Relaxed structures from a DFT study of S substituting for Ti at the (131) twin boundary in C54 TiSi2

They can include metastable forms and reference structures, such as a clean host or a free molecule. Learned potentials proposed many of the starting structures, and made any amorphous part.

A periodic cell (96 Si and 48 Ti atoms), relaxed in r2SCAN with the first 24 atoms held:
144
Lattice="6.2638 7.4844 0 -3.5063 7.4844 0 0 0 27.4326" pbc="T T T"
Ti 1.402 2.964 0.413
Si 0.336 5.353 0.404
Si -0.906 8.06 0.448
Si 3.979 8.061 0.448
Ti 2.78 10.448 0.413
Si 1.715 12.837 0.404
Si 0.205 0.773 0.925
Si 1.583 8.257 0.925
Ti -2.142 5.871 0.962
Ti 2.743 5.87 0.962
Si -1.057 3.393 1.124
Si 0.322 10.877 1.124
Si 1.327 4.375 25.55
Ti 0.109 6.912 25.626
Ti 4.994 6.912 25.626
Si 2.706 11.86 25.55
Si -0.995 9.371 25.68
Si 3.89 9.371 25.68
Si -2.344 6.435 25.895
Si 2.541 6.435 25.895
Si 0.037 1.687 26.008
Si 1.417 9.171 26.008
Ti -1.098 4.062 26.09
Ti 0.281 11.545 26.09
Ti 0.279 6.98 2.625
Ti 5.165 6.979 2.623
Si 1.476 4.508 2.731
Si -0.899 9.436 2.668
Si 3.988 9.436 2.668
Si 2.858 11.992 2.734
Ti 0.178 2.385 3.215
Si -0.964 4.843 3.214
Si 3.92 4.842 3.209
Ti 1.557 9.869 3.212
Si -2.166 7.376 3.277
Si 2.719 7.376 3.275
Si 1.486 6.008 4.948
Ti 2.659 3.535 4.974
Si 0.333 8.535 4.993
Si 5.217 8.537 4.999
Ti 4.041 11.023 4.982
Si 2.867 13.498 4.956
Si 0.223 3.928 5.546
Ti -0.953 6.409 5.518
Ti 3.928 6.407 5.509
Si -2.109 8.879 5.484
Si 2.776 8.882 5.473
Si 1.599 11.411 5.537
Si -1.015 2.539 7.198
Ti -3.351 7.547 7.245
Ti 1.53 7.542 7.221
Si 0.36 10.017 7.193
Si -2.187 5.076 7.288
Si 2.693 5.067 7.262
Ti 1.428 2.932 7.792
Si 0.259 5.421 7.772
Si -0.906 7.941 7.824
Si 3.972 7.94 7.815
Ti 2.806 10.417 7.772
Si 1.629 12.904 7.754
Si 0.179 1.6 9.53
Ti -0.992 4.085 9.508
Si 2.72 6.54 9.459
Si -2.151 6.566 9.505
Si 1.552 9.071 9.504
Ti 0.382 11.568 9.507
Si -0.888 9.447 10.034
Si 4.009 9.443 10.002
Si 1.454 4.482 10.133
Ti 5.177 6.96 10.109
Si 2.837 11.968 10.083
Ti 0.289 6.949 10.173
Si 1.555 10.535 11.625
Si 3.868 5.578 11.714
Ti 2.813 8.068 11.723
Si 0.145 3.128 11.756
Ti -2.058 8.101 11.794
Si -1.064 5.615 11.919
Si 1.391 5.872 12.33
Si 5.266 8.538 12.292
Si 0.396 8.562 12.324
Ti 2.599 3.452 12.43
Ti 3.933 10.91 12.362
Si 2.808 13.38 12.392
Si 0.851 1.969 14.009
Ti -0.078 4.508 14.106
Si -1.449 6.883 14.133
Si 2.236 8.743 14.058
Si 1.209 11.25 14.101
Ti 3.311 6.149 14.154
Ti 4.691 9.003 14.738
Si 2.337 14.101 14.703
Si 0.874 6.748 14.829
Ti -0.191 9.049 14.787
Si 3.663 11.528 14.813
Si 2.294 3.886 14.947
Si -1.32 5.506 16.325
Si -0.201 2.956 16.419
Ti -2.516 7.955 16.361
Ti 2.365 7.946 16.489
Si 1.182 10.329 16.577
Si 3.581 5.533 16.657
Ti 1.141 5.108 16.929
Si 3.638 10.112 16.911
Ti 2.501 12.536 16.949
Si 4.853 7.591 16.991
Si -1.263 10.088 17.009
Si -0.088 7.564 17.079
Si -0.137 1.473 18.676
Ti -1.319 3.936 18.688
Si -2.5 6.412 18.718
Si 1.238 8.94 18.73
Ti 0.071 11.412 18.73
Si 2.394 6.413 18.787
Si 1.127 3.56 19.31
Si -0.043 6.076 19.252
Si 4.85 6.075 19.263
Ti -1.213 8.543 19.302
Ti 3.695 8.563 19.284
Si 2.519 11.036 19.301
Si 3.817 12.453 20.931
Si 2.436 4.957 20.956
Ti 1.256 7.428 21.003
Ti 6.148 7.441 20.98
Si 0.094 9.901 21.035
Si 4.979 9.914 21.017
Si 1.167 2.09 21.539
Si 2.55 9.565 21.537
Ti -0.002 4.57 21.564
Si -1.182 7.042 21.61
Si 3.713 7.042 21.605
Ti 1.382 12.046 21.567
Ti 3.849 10.932 23.247
Ti 2.47 3.445 23.255
Si 1.314 5.925 23.292
Si 0.122 8.447 23.261
Si 5.008 8.453 23.251
Si 2.695 13.419 23.279
Si 0.025 3.064 23.847
Si -1.111 5.582 23.786
Si 3.775 5.58 23.779
Si 1.407 10.547 23.847
Ti -2.312 8.077 23.878
Ti 2.575 8.074 23.874

A periodic cell (1 S, 96 Si and 47 Ti atoms), relaxed in r2SCAN with the first 24 atoms held:
144
Lattice="6.2638 7.4844 0 -3.5063 7.4844 0 0 0 27.4326" pbc="T T T"
Ti 1.402 2.964 0.413
Si 0.336 5.353 0.404
Si -0.906 8.06 0.448
Si 3.979 8.061 0.448
Ti 2.78 10.448 0.413
Si 1.715 12.837 0.404
Si 0.205 0.773 0.925
Si 1.583 8.257 0.925
Ti -2.142 5.871 0.962
Ti 2.743 5.87 0.962
Si -1.057 3.393 1.124
Si 0.322 10.877 1.124
Si 1.327 4.375 25.55
Ti 0.109 6.912 25.626
Ti 4.994 6.912 25.626
Si 2.706 11.86 25.55
Si -0.995 9.371 25.68
Si 3.89 9.371 25.68
Si -2.344 6.435 25.895
Si 2.541 6.435 25.895
Si 0.037 1.687 26.008
Si 1.417 9.171 26.008
Ti -1.098 4.062 26.09
Ti 0.281 11.545 26.09
Ti 0.238 6.973 2.623
Ti 5.123 6.972 2.621
Si 1.439 4.502 2.73
Si -0.935 9.431 2.663
Si 3.95 9.43 2.664
Si 2.818 11.985 2.727
Ti 0.136 2.374 3.232
Si -1.012 4.829 3.227
Si 3.873 4.83 3.228
Ti 1.515 9.858 3.23
Si -2.211 7.366 3.293
Si 2.675 7.368 3.294
Ti 2.578 3.515 4.981
Si 1.402 5.988 4.958
Si 0.249 8.517 5
Si 5.133 8.52 5.007
Ti 3.956 10.999 4.985
Si 2.78 13.474 4.96
Ti -1.043 6.381 5.533
Ti 3.842 6.382 5.533
Si -2.199 8.851 5.499
Si 2.683 8.851 5.502
Si 0.136 3.898 5.563
Si 1.514 11.383 5.563
Si -1.148 2.5 7.208
Si 0.233 9.984 7.206
Si -2.311 5.036 7.289
Si 2.569 5.036 7.282
Ti -3.476 7.511 7.256
Ti 1.406 7.514 7.263
Ti 1.292 2.895 7.82
Si 0.124 5.379 7.793
Ti 2.671 10.38 7.825
Si 1.503 12.865 7.789
Si -1.038 7.911 7.855
Si 3.85 7.907 7.856
Ti -1.151 4.03 9.531
Si -2.317 6.513 9.511
Si 2.572 6.51 9.509
Ti 0.229 11.508 9.517
Si -0.004 1.553 9.555
Si 1.376 9.031 9.567
Si 1.289 4.403 10.089
Ti 0.113 6.884 10.118
Ti 5.01 6.898 10.13
Si -1.082 9.375 10.051
Si 3.808 9.382 10.05
Si 2.677 11.915 10.102
Si 1.4 10.543 11.71
Si 0.016 3.107 11.852
Si 3.736 5.608 11.908
Ti -2.31 8.055 11.874
Ti 2.565 8.056 11.908
Si -1.169 5.623 11.975
Si 1.299 5.795 12.18
Si 5.033 8.539 12.174
Si 0.108 8.494 12.269
Si 2.698 13.3 12.27
Ti 2.463 3.448 12.425
Ti 3.798 10.915 12.404
Ti 0 4.587 14.112
Si 3.729 6.995 14.112
Ti 1.359 12.045 14.108
Si 1.137 2.095 14.165
Si -1.179 7.092 14.157
Si 2.4 9.524 14.212
Si 1.218 7.199 14.287
S 0.088 10.071 14.397
Si 2.584 14.223 14.616
Si 2.377 4.99 14.684
Ti 4.95 9.139 14.682
Si 3.833 11.565 14.858
Si -1.15 5.585 16.324
Si 0 3.028 16.395
Ti -2.375 7.996 16.359
Ti 2.564 8.022 16.373
Si 3.732 5.55 16.536
Si 1.402 10.392 16.543
Si 3.853 10.168 16.944
Ti 2.659 12.61 16.927
Ti 1.268 5.119 17.004
Si 0.112 7.606 16.996
Si 4.994 7.628 17.012
Si -1.163 10.116 17.066
Si -0.002 1.506 18.684
Ti -1.175 3.987 18.721
Si -2.359 6.452 18.722
Si 1.359 8.968 18.698
Ti 0.186 11.447 18.681
Si 2.518 6.472 18.759
Si 0.081 6.141 19.214
Si 4.971 6.123 19.223
Si 1.253 3.58 19.311
Ti -1.075 8.578 19.27
Ti 3.819 8.604 19.253
Si 2.64 11.07 19.272
Si 2.525 4.993 20.938
Si 3.905 12.477 20.934
Ti 1.346 7.458 21.003
Ti 6.231 7.462 20.985
Si 0.182 9.937 21.019
Si 5.068 9.938 21.026
Si 1.249 2.106 21.525
Ti 0.085 4.596 21.549
Si 2.628 9.592 21.515
Ti 1.466 12.076 21.545
Si -1.099 7.067 21.588
Si 3.793 7.074 21.584
Ti 2.514 3.46 23.247
Si 5.052 8.467 23.248
Ti 3.892 10.945 23.244
Si 1.362 5.944 23.286
Si 0.164 8.462 23.255
Si 2.741 13.433 23.276
Si 0.067 3.073 23.839
Si -1.073 5.587 23.776
Si 3.813 5.587 23.773
Si 1.446 10.556 23.836
Ti -2.273 8.085 23.872
Ti 2.614 8.085 23.866

A periodic cell (1 S, 96 Si and 47 Ti atoms), relaxed in r2SCAN with the first 24 atoms held:
144
Lattice="6.2638 7.4844 0 -3.5063 7.4844 0 0 0 27.4326" pbc="T T T"
Ti 1.402 2.964 0.413
Si 0.336 5.353 0.404
Si -0.906 8.06 0.448
Si 3.979 8.061 0.448
Ti 2.78 10.448 0.413
Si 1.715 12.837 0.404
Si 0.205 0.773 0.925
Si 1.583 8.257 0.925
Ti -2.142 5.871 0.962
Ti 2.743 5.87 0.962
Si -1.057 3.393 1.124
Si 0.322 10.877 1.124
Si 1.327 4.375 25.55
Ti 0.109 6.912 25.626
Ti 4.994 6.912 25.626
Si 2.706 11.86 25.55
Si -0.995 9.371 25.68
Si 3.89 9.371 25.68
Si -2.344 6.435 25.895
Si 2.541 6.435 25.895
Si 0.037 1.687 26.008
Si 1.417 9.171 26.008
Ti -1.098 4.062 26.09
Ti 0.281 11.545 26.09
Ti 0.252 6.977 2.621
Ti 5.135 6.976 2.618
Si 1.453 4.506 2.729
Si -0.921 9.435 2.663
Si 3.962 9.434 2.661
Si 2.83 11.99 2.725
Ti 0.151 2.381 3.218
Si -0.996 4.837 3.213
Si 3.889 4.837 3.22
Ti 1.53 9.865 3.223
Si -2.197 7.373 3.279
Si 2.69 7.374 3.285
Si 2.805 13.483 4.941
Ti 2.607 3.529 4.978
Si 1.431 6.005 4.953
Si 0.276 8.53 4.996
Si 5.16 8.528 4.988
Ti 3.982 11.009 4.968
Si 0.161 3.913 5.536
Ti -1.016 6.395 5.507
Ti 3.872 6.398 5.526
Si -2.17 8.866 5.477
Si 2.713 8.868 5.493
Si 1.545 11.4 5.554
Si -1.11 2.513 7.177
Ti -3.438 7.525 7.226
Si 0.277 10.006 7.192
Si -2.279 5.051 7.255
Si 2.614 5.062 7.283
Ti 1.45 7.534 7.251
Si 0.165 5.401 7.744
Ti 1.334 2.924 7.786
Si -1 7.921 7.812
Si 3.896 7.925 7.843
Ti 2.713 10.4 7.822
Si 1.549 12.888 7.786
Si 0.041 1.564 9.495
Ti -1.106 4.049 9.468
Si -2.273 6.515 9.462
Si 2.637 6.549 9.509
Ti 0.278 11.539 9.511
Si 1.441 9.058 9.555
Si -1.04 9.426 9.962
Si 3.88 9.408 10.047
Si 1.353 4.474 10.069
Ti 0.163 6.905 10.11
Si 2.728 11.93 10.101
Ti 5.075 6.921 10.17
Si 0.044 3.126 11.611
Ti -2.163 8.052 11.747
Si -1.107 5.543 11.844
Si 1.443 10.677 11.844
Si 3.745 5.599 11.942
Ti 2.718 8.097 11.874
Si 0.323 8.625 12
Si 1.339 5.876 12.306
Si 5.166 8.536 12.285
Si 2.719 13.308 12.318
Ti 2.459 3.417 12.374
Ti 3.878 10.9 12.402
Si 0.574 2.129 13.772
Ti -0.033 4.547 14.108
Si -1.612 6.509 14.094
Si 3.525 6.886 14.134
S -0.966 8.646 14.077
Si 2.242 9.516 14.111
Ti 1.332 12.006 14.117
Si 1.198 6.582 14.813
Ti 4.725 9.055 14.79
Si 2.365 14.171 14.799
Si 2.428 4.219 14.868
Si 3.763 11.49 14.911
Si 1.242 10.391 16.296
Si -0.084 2.931 16.448
Si -1.212 5.536 16.43
Ti -2.399 7.962 16.364
Ti 2.5 7.972 16.398
Si 3.661 5.501 16.479
Ti 1.213 5.057 17.026
Si -1.124 10.109 16.994
Si 3.701 10.133 17.003
Ti 2.583 12.566 16.983
Si 0.072 7.567 17.079
Si 4.934 7.581 17.072
Si -0.047 1.481 18.703
Ti -1.22 3.953 18.727
Si -2.406 6.433 18.748
Si 1.326 8.991 18.677
Ti 0.15 11.443 18.726
Si 2.476 6.438 18.767
Si 0.037 6.115 19.237
Si 1.222 3.558 19.311
Si 4.93 6.097 19.259
Ti -1.109 8.572 19.285
Ti 3.766 8.577 19.277
Si 2.592 11.06 19.302
Si 2.491 4.976 20.952
Ti 1.318 7.448 21.002
Ti 6.206 7.447 20.999
Si 0.155 9.922 21.03
Si 5.044 9.917 21.031
Si 3.874 12.459 20.951
Si 1.226 2.09 21.539
Si 2.602 9.581 21.526
Ti 0.054 4.577 21.567
Si -1.12 7.053 21.598
Si 3.763 7.059 21.602
Ti 1.433 12.062 21.564
Ti 2.499 3.452 23.254
Si 1.345 5.939 23.29
Si 0.151 8.456 23.257
Si 5.037 8.456 23.256
Ti 3.878 10.936 23.252
Si 2.726 13.421 23.287
Si 0.053 3.066 23.847
Si -1.086 5.579 23.784
Si 3.799 5.583 23.782
Si 1.432 10.55 23.844
Ti -2.286 8.079 23.875
Ti 2.6 8.079 23.873

A periodic cell (1 S, 96 Si and 47 Ti atoms), relaxed in r2SCAN with the first 24 atoms held:
144
Lattice="6.2638 7.4844 0 -3.5063 7.4844 0 0 0 27.4326" pbc="T T T"
Ti 1.402 2.964 0.413
Si 0.336 5.353 0.404
Si -0.906 8.06 0.448
Si 3.979 8.061 0.448
Ti 2.78 10.448 0.413
Si 1.715 12.837 0.404
Si 0.205 0.773 0.925
Si 1.583 8.257 0.925
Ti -2.142 5.871 0.962
Ti 2.743 5.87 0.962
Si -1.057 3.393 1.124
Si 0.322 10.877 1.124
Si 1.327 4.375 25.55
Ti 0.109 6.912 25.626
Ti 4.994 6.912 25.626
Si 2.706 11.86 25.55
Si -0.995 9.371 25.68
Si 3.89 9.371 25.68
Si -2.344 6.435 25.895
Si 2.541 6.435 25.895
Si 0.037 1.687 26.008
Si 1.417 9.171 26.008
Ti -1.098 4.062 26.09
Ti 0.281 11.545 26.09
Ti 0.246 6.975 2.622
Ti 5.13 6.974 2.621
Si 1.447 4.505 2.731
Si -0.927 9.434 2.667
Si 3.957 9.431 2.664
Si 2.825 11.987 2.727
Ti 0.145 2.379 3.228
Si -1.003 4.833 3.224
Si 3.883 4.833 3.226
Ti 1.524 9.862 3.228
Si -2.203 7.37 3.29
Si 2.683 7.37 3.291
Ti 2.594 3.524 4.984
Si 1.418 5.999 4.962
Si 0.264 8.527 5.006
Si 5.15 8.525 5.003
Ti 3.972 11.004 4.981
Si 2.795 13.479 4.955
Ti -1.028 6.391 5.527
Ti 3.86 6.39 5.531
Si -2.181 8.863 5.497
Si 2.703 8.859 5.501
Si 0.151 3.908 5.559
Si 1.531 11.39 5.563
Si -1.122 2.506 7.203
Ti -3.453 7.516 7.242
Si 0.255 9.996 7.211
Si -2.292 5.044 7.281
Si 2.593 5.051 7.288
Ti 1.43 7.527 7.261
Ti 1.319 2.912 7.823
Si 0.148 5.397 7.783
Ti 2.694 10.388 7.821
Si 1.527 12.876 7.79
Si -1.015 7.921 7.854
Si 3.874 7.913 7.856
Si 0.037 1.547 9.532
Ti -1.125 4.037 9.502
Si -2.286 6.513 9.493
Si 2.599 6.533 9.518
Ti 0.251 11.53 9.523
Si 1.418 9.054 9.585
Si 3.857 9.39 10.041
Si 1.316 4.436 10.106
Ti 0.149 6.911 10.129
Ti 5.043 6.902 10.142
Si -1.026 9.394 10.06
Si 2.698 11.915 10.112
Si 0.049 3.094 11.79
Si -1.128 5.537 11.84
Si 1.397 10.585 11.822
Si 3.736 5.627 11.947
Ti -2.216 8.046 11.857
Ti 2.639 8.098 11.883
Si 5.105 8.537 12.195
Si 1.312 5.847 12.275
Si 2.717 13.304 12.297
Ti 2.463 3.445 12.372
Si 0.2 8.545 12.368
Ti 3.845 10.919 12.362
Si -1.257 6.837 14.031
Si 1.016 2.072 14.055
Ti -0.057 4.471 14.094
Si 3.643 6.948 14.118
Si 2.318 9.627 14.074
Ti 1.333 12.039 14.107
Ti 4.852 9.115 14.68
Si 2.519 14.209 14.675
Si 1.368 6.34 14.759
Si 3.78 11.545 14.835
Si 2.472 3.939 14.891
S 0.104 8.326 15.167
Si -1.21 5.474 16.345
Ti -2.303 7.962 16.323
Ti 2.434 7.988 16.333
Si 1.282 10.528 16.307
Si -0.097 2.966 16.413
Si 3.678 5.543 16.389
Si 3.722 10.141 16.935
Ti 1.229 5.062 17.003
Si 4.948 7.612 17.005
Si -1.186 10.172 17.03
Ti 2.61 12.609 16.957
Si 0.081 7.367 17.301
Si 1.347 9.02 18.635
Si -0.033 1.481 18.686
Ti -1.222 3.945 18.707
Si -2.393 6.432 18.737
Ti 0.166 11.466 18.709
Si 2.495 6.448 18.759
Si 4.944 6.125 19.215
Ti 3.785 8.595 19.242
Si 1.229 3.562 19.319
Si 0.049 6.029 19.35
Ti -1.091 8.578 19.254
Si 2.604 11.077 19.28
Si 2.499 4.983 20.944
Si 3.887 12.466 20.939
Ti 6.216 7.447 20.984
Ti 1.329 7.46 20.986
Si 0.162 9.928 21.02
Si 5.051 9.917 21.016
Si 1.232 2.088 21.533
Si 2.613 9.591 21.506
Ti 1.441 12.073 21.542
Ti 0.064 4.569 21.579
Si -1.113 7.061 21.605
Si 3.771 7.071 21.585
Ti 2.502 3.454 23.246
Si 5.043 8.457 23.248
Ti 3.882 10.937 23.242
Si 1.352 5.946 23.284
Si 0.158 8.463 23.251
Si 2.729 13.424 23.279
Si 0.057 3.064 23.848
Si -1.083 5.58 23.783
Si 3.803 5.585 23.774
Si 1.437 10.556 23.837
Ti -2.28 8.08 23.871
Ti 2.606 8.084 23.866

A periodic cell (1 S, 96 Si and 47 Ti atoms), relaxed in r2SCAN with the first 24 atoms held:
144
Lattice="6.2638 7.4844 0 -3.5063 7.4844 0 0 0 27.4326" pbc="T T T"
Ti 1.402 2.964 0.413
Si 0.336 5.353 0.404
Si -0.906 8.06 0.448
Si 3.979 8.061 0.448
Ti 2.78 10.448 0.413
Si 1.715 12.837 0.404
Si 0.205 0.773 0.925
Si 1.583 8.257 0.925
Ti -2.142 5.871 0.962
Ti 2.743 5.87 0.962
Si -1.057 3.393 1.124
Si 0.322 10.877 1.124
Si 1.327 4.375 25.55
Ti 0.109 6.912 25.626
Ti 4.994 6.912 25.626
Si 2.706 11.86 25.55
Si -0.995 9.371 25.68
Si 3.89 9.371 25.68
Si -2.344 6.435 25.895
Si 2.541 6.435 25.895
Si 0.037 1.687 26.008
Si 1.417 9.171 26.008
Ti -1.098 4.062 26.09
Ti 0.281 11.545 26.09
Ti 0.245 6.969 2.622
Ti 5.128 6.966 2.617
Si 1.446 4.496 2.729
Si -0.929 9.427 2.663
Si 3.955 9.425 2.661
Si 2.824 11.979 2.725
Ti 0.142 2.368 3.226
Si -1.004 4.825 3.223
Si 3.881 4.825 3.23
Ti 1.521 9.852 3.229
Si -2.205 7.36 3.287
Si 2.682 7.361 3.293
Si 2.79 13.461 4.95
Ti 2.592 3.507 4.985
Si 1.416 5.984 4.96
Si 0.263 8.509 5.004
Si 5.145 8.507 4.995
Ti 3.968 10.988 4.973
Si 0.146 3.888 5.549
Ti -1.032 6.37 5.519
Ti 3.856 6.373 5.537
Si -2.185 8.841 5.49
Si 2.697 8.845 5.506
Si 1.53 11.373 5.568
Si -1.134 2.483 7.19
Ti -3.462 7.494 7.237
Si 0.255 9.972 7.214
Si -2.301 5.016 7.265
Si 2.588 5.028 7.289
Ti 1.427 7.503 7.264
Ti 1.312 2.885 7.798
Si 0.138 5.371 7.768
Si -1.025 7.89 7.84
Ti 2.689 10.365 7.84
Si 1.524 12.849 7.803
Si 3.872 7.895 7.858
Si 0.021 1.524 9.51
Ti -1.14 4.003 9.487
Si -2.304 6.467 9.476
Si 2.602 6.515 9.521
Ti 0.249 11.496 9.537
Si 1.412 9.025 9.591
Si 1.311 4.406 10.045
Si -1.042 9.371 10.025
Ti 0.133 6.874 10.115
Si 3.84 9.352 10.077
Si 2.693 11.871 10.137
Ti 5.04 6.879 10.157
Si 0.015 3.119 11.673
Ti -2.258 8 11.757
Si -1.16 5.548 11.892
Si 3.757 5.571 11.939
Ti 2.613 8.027 11.941
Si 1.387 10.516 11.906
Si 1.323 5.761 12.184
Si 0.142 8.446 12.277
Si 5.094 8.52 12.27
Si 2.712 13.268 12.299
Ti 2.44 3.383 12.418
Ti 3.837 10.862 12.416
Si 0.751 2.061 13.837
Si -1.228 6.92 14.008
Ti -0.033 4.564 14.072
Ti 1.378 12.066 14.124
Si 3.684 6.897 14.162
Si 2.312 9.623 14.222
Si 1.229 7.033 14.328
Si 2.392 4.579 14.724
Si 2.568 14.22 14.685
Ti 4.797 9.108 14.778
Si 3.82 11.582 14.859
S -0.803 9.4 14.996
Si -1.186 5.611 16.298
Si -0.113 3.046 16.439
Ti -2.372 8.025 16.371
Ti 2.537 8.012 16.365
Si 1.382 10.468 16.412
Si 3.711 5.524 16.464
Ti 1.231 5.136 16.983
Si 3.76 10.185 16.99
Ti 2.65 12.639 16.957
Si 2.249 2.752 17.072
Si 0.124 7.519 17.113
Si 4.97 7.629 17.051
Si 1.354 9.024 18.65
Si -0.04 1.526 18.704
Ti -1.2 3.999 18.725
Si -2.378 6.467 18.748
Si 2.5 6.478 18.747
Ti 0.168 11.461 18.688
Si 0.066 6.145 19.232
Si 4.949 6.134 19.232
Ti -1.086 8.614 19.227
Si 1.228 3.616 19.347
Ti 3.787 8.61 19.265
Si 2.618 11.097 19.295
Si 2.516 5.005 20.95
Si 3.893 12.49 20.949
Ti 1.34 7.467 21.005
Ti 6.219 7.469 20.995
Si 0.168 9.939 21.018
Si 5.055 9.942 21.031
Si 1.239 2.112 21.524
Si 2.614 9.603 21.516
Ti 0.074 4.601 21.558
Si -1.104 7.081 21.582
Si 3.781 7.082 21.589
Ti 1.452 12.081 21.553
Ti 2.507 3.463 23.247
Ti 3.885 10.95 23.249
Si 1.353 5.95 23.289
Si 0.159 8.469 23.253
Si 5.045 8.47 23.253
Si 2.735 13.436 23.282
Si 0.062 3.075 23.842
Si -1.08 5.592 23.778
Si 3.806 5.59 23.776
Si 1.439 10.559 23.84
Ti -2.278 8.089 23.87
Ti 2.607 8.088 23.867

A slab (1 S, 96 Si and 47 Ti atoms), relaxed in r2SCAN with the first 24 atoms held:
144
Lattice="6.2638 7.4844 0 -3.5063 7.4844 0 0 0 38.73" pbc="T T F"
Si 1.315 4.378 17.936
Si 2.694 11.862 17.936
Ti 0.093 6.913 18.009
Ti 4.978 6.913 18.009
Si -1.007 9.375 18.069
Si 3.877 9.375 18.069
Si -2.359 6.437 18.291
Si 2.526 6.437 18.291
Si 0.026 1.689 18.4
Si 1.405 9.173 18.4
Ti -1.11 4.064 18.481
Ti 0.269 11.548 18.481
Ti 1.395 2.971 20.236
Si 0.334 5.364 20.227
Ti 2.774 10.455 20.236
Si 1.713 12.848 20.227
Si -0.907 8.068 20.274
Si 3.978 8.069 20.274
Si 0.205 0.783 20.758
Ti -2.143 5.876 20.789
Ti 2.742 5.876 20.789
Si 1.584 8.267 20.758
Si -1.062 3.403 20.951
Si 0.317 10.887 20.951
Si 1.093 1.936 6.495
Ti -0.034 4.476 6.538
Si -1.267 6.989 6.534
Si 3.618 6.989 6.533
Si 2.471 9.42 6.495
Ti 1.345 11.96 6.538
Si 1.173 6.691 7.026
Si 2.551 14.176 7.026
Si 2.394 4.011 7.105
Ti 0.053 9.141 7.096
Ti 4.938 9.141 7.096
Si 3.773 11.496 7.105
Si -1.223 5.549 8.695
Si 3.662 5.549 8.695
Si -0.027 2.968 8.813
Ti -2.409 7.976 8.791
Ti 2.476 7.976 8.79
Si 1.352 10.452 8.813
Ti 1.215 5.13 9.306
Si -1.108 10.135 9.293
Si 3.777 10.135 9.293
Ti 2.594 12.615 9.306
Si 0.037 7.598 9.369
Si 4.922 7.598 9.37
Si -0.063 1.495 11.052
Ti -1.227 3.973 11.074
Si -2.404 6.454 11.096
Si 2.481 6.454 11.096
Si 1.316 8.979 11.052
Ti 0.151 11.458 11.074
Si 0.042 6.115 11.611
Si 4.927 6.115 11.611
Ti -1.122 8.592 11.649
Ti 3.763 8.592 11.649
Si 1.215 3.589 11.653
Si 2.594 11.073 11.653
Si 2.49 4.988 13.308
Si 3.868 12.472 13.308
Ti 1.314 7.462 13.361
Ti 6.199 7.462 13.361
Si 0.15 9.936 13.394
Si 5.035 9.936 13.394
Si 1.216 2.11 13.899
Ti 0.05 4.591 13.93
Si 2.595 9.595 13.899
Ti 1.429 12.076 13.93
Si -1.127 7.067 13.966
Si 3.757 7.067 13.966
Ti 2.49 3.461 15.626
Si 0.143 8.467 15.631
Si 5.028 8.467 15.632
Ti 3.869 10.945 15.626
Si 1.339 5.949 15.657
Si 2.718 13.433 15.658
Si 0.044 3.075 16.224
Si -1.095 5.59 16.159
Si 3.79 5.59 16.16
Si 1.423 10.56 16.224
Ti -2.293 8.088 16.255
Ti 2.592 8.088 16.256
Ti 0.246 6.984 22.457
Ti 5.132 6.982 22.454
Si -0.931 9.443 22.497
Si 3.954 9.442 22.498
Si 1.444 4.512 22.565
Si 2.824 11.995 22.563
Ti 0.14 2.384 23.064
Si -1.003 4.841 23.061
Si 3.882 4.841 23.063
Si -2.202 7.377 23.125
Si 2.683 7.375 23.123
Ti 1.52 9.868 23.06
Ti 2.593 3.522 24.823
Si 1.42 5.99 24.79
Si 0.268 8.527 24.839
Si 5.151 8.525 24.841
Ti 3.972 11.006 24.821
Si 2.799 13.477 24.791
Si -2.18 8.861 25.343
Si 2.705 8.863 25.337
Si 0.151 3.906 25.413
Ti -1.021 6.393 25.375
Ti 3.858 6.39 25.379
Si 1.531 11.392 25.41
Si -1.121 2.509 27.06
Si -2.288 5.043 27.119
Si 2.593 5.043 27.13
Ti -3.454 7.52 27.09
Ti 1.43 7.521 27.074
Si 0.254 9.99 27.061
Si 0.162 5.391 27.638
Si 1.527 12.878 27.638
Ti 1.322 2.905 27.681
Si -1.012 7.924 27.711
Si 3.87 7.903 27.687
Ti 2.695 10.393 27.671
Si -2.302 6.523 29.35
Si 0.042 1.563 29.416
Ti -1.108 4.048 29.374
Si 2.581 6.522 29.369
Si 1.426 9.049 29.436
Ti 0.268 11.508 29.395
Si 3.892 9.395 29.944
Ti 0.126 6.899 29.962
Ti 5.011 6.912 29.985
Si -1.01 9.354 29.951
Si 2.716 11.972 30.02
Si 1.328 4.475 30.096
Si -0.008 2.943 31.52
Si 3.666 5.472 31.625
Ti 2.599 8.08 31.648
Si 1.405 10.51 31.574
Si -1.109 5.476 31.664
Ti -2.343 8.005 31.738
Si 1.242 5.992 32.22
Si 0.204 8.388 32.181
Ti 3.851 10.889 32.21
Si 2.599 13.3 32.176
Si 4.983 8.416 32.268
S -1.207 8.497 33.733
